Relaxed structures from a DFT study of the aqueous cleavage of the Si-Si bond of Si(SiH3)(CH3)(OH)-SiH3 (a cluster model of silicon with carbon) by F⁻; 3 further explicit waters

They can include metastable forms and fragments. Learned potentials proposed many of the starting structures.

The reactants' complex (1 C, 1 F, 16 H, 4 O and 3 Si atoms, charge -1, singlet), relaxed in B3LYP-D4 in a continuum of water:
25
pbc="F F F"
C 0.04 2.697 -1.267
Si -0.285 1.217 -0.174
O -0.802 -0.022 -1.16
Si -1.935 1.752 1.423
Si 1.684 0.595 0.965
F -0.868 -2.324 -0.141
O 1.306 -0.958 -2.828
O 1.534 -2.972 -0.871
O -1.21 -2.369 2.441
H 0.38 3.553 -0.662
H -0.876 2.994 -1.803
H 0.821 2.467 -2.01
H -0.873 -0.946 -0.746
H -3.225 2.125 0.776
H -1.5 2.901 2.266
H -2.209 0.607 2.337
H 2.114 1.689 1.881
H 2.806 0.329 0.022
H 1.483 -0.627 1.789
H 1.5 -1.708 -2.223
H 0.541 -0.53 -2.39
H 0.601 -2.789 -0.565
H 1.519 -3.881 -1.206
H -1.463 -1.469 2.691
H -1.083 -2.33 1.454

The products' complex (1 C, 1 F, 16 H, 4 O and 3 Si atoms, charge -1, singlet), relaxed in B3LYP-D4 in a continuum of water:
25
pbc="F F F"
C 2.398 -1.595 0.138
Si 1.462 -0.578 -1.112
O 0.998 0.854 -0.596
Si -0.302 -1.815 -2.091
Si -2.051 -0.749 1.513
F 2.526 -0.398 -2.377
O 0.999 1.594 1.911
O -1.119 2.172 -1.36
O -1.25 3.16 1.279
H 2.749 -2.544 -0.299
H 3.274 -1.038 0.511
H 1.75 -1.83 0.998
H -0.628 -1.149 1.599
H 0.195 -2.967 -2.9
H -1.137 -0.975 -2.996
H -1.217 -2.384 -1.061
H -2.396 0.111 2.672
H -2.904 -1.964 1.538
H -2.294 -0.007 0.255
H 1.795 2.126 2.054
H 1.056 1.285 0.95
H -1.829 1.522 -1.461
H -0.304 1.627 -1.109
H -0.467 2.665 1.609
H -1.302 2.88 0.337

An intermediate (1 C, 1 F, 16 H, 4 O and 3 Si atoms, charge -1, singlet), relaxed in B3LYP-D4 in a continuum of water:
25
pbc="F F F"
C -0.068 0.049 -1.824
Si -0.139 -1.171 -0.382
O 0.086 0.197 0.859
Si -2.237 -1.835 0.461
Si 1.81 -2.316 0.288
F -0.341 -2.572 -1.568
O 2.201 1.79 0.393
O 0.365 3.888 -0.073
O -1.742 2.15 0.637
H -0.907 -0.131 -2.514
H 0.86 -0.109 -2.4
H -0.096 1.099 -1.5
H 0.134 -0.113 1.776
H -2.266 -3.285 0.817
H -2.703 -1.103 1.678
H -3.31 -1.652 -0.565
H 2.54 -1.726 1.451
H 2.8 -2.377 -0.832
H 1.532 -3.737 0.656
H 1.448 1.159 0.566
H 2.606 1.472 -0.427
H 1.086 3.231 0.047
H -0.439 3.379 0.173
H -1.096 1.401 0.769
H -2.123 2.312 1.513

An intermediate (1 C, 1 F, 16 H, 4 O and 3 Si atoms, charge -1, singlet), relaxed in B3LYP-D4 in a continuum of water:
25
pbc="F F F"
C -3.329 0.503 -0.673
Si -1.518 0.601 -0.316
O -0.961 -0.845 0.222
Si -0.836 2.381 1.061
Si 1.448 -0.655 2.338
F -0.788 0.883 -1.773
O 2.732 -1.363 -1.042
O 0.293 -2.574 -1.54
O 2.094 1.119 -2.125
H -3.889 0.349 0.264
H -3.543 -0.342 -1.349
H -3.687 1.432 -1.144
H -0.193 -0.809 0.926
H -1.513 3.63 0.611
H -1.215 2.135 2.476
H 0.631 2.596 0.978
H 1.656 -1.673 3.453
H 1.714 0.605 3.148
H 2.843 -0.776 1.719
H 2.72 -1.201 -0.08
H 1.896 -1.86 -1.217
H -0.239 -2.026 -0.917
H 0.211 -3.482 -1.209
H 1.124 1.126 -2.066
H 2.349 0.246 -1.745

A reactant or product on its own (1 C, 10 H, 1 O and 3 Si atoms, singlet), relaxed in B3LYP-D4 in a continuum of water:
15
pbc="F F F"
C -0.356 -0.721 1.821
Si 0.372 -0.16 0.198
O 2.01 -0.525 0.285
Si 0.073 2.158 -0.106
Si -0.616 -1.307 -1.609
H -0.205 -1.803 1.962
H -1.439 -0.517 1.843
H 0.114 -0.187 2.663
H 2.569 -0.293 -0.472
H -1.375 2.488 -0.214
H 0.743 2.626 -1.351
H 0.638 2.932 1.035
H -0.496 -2.783 -1.445
H 0.031 -0.937 -2.898
H -2.063 -0.971 -1.712
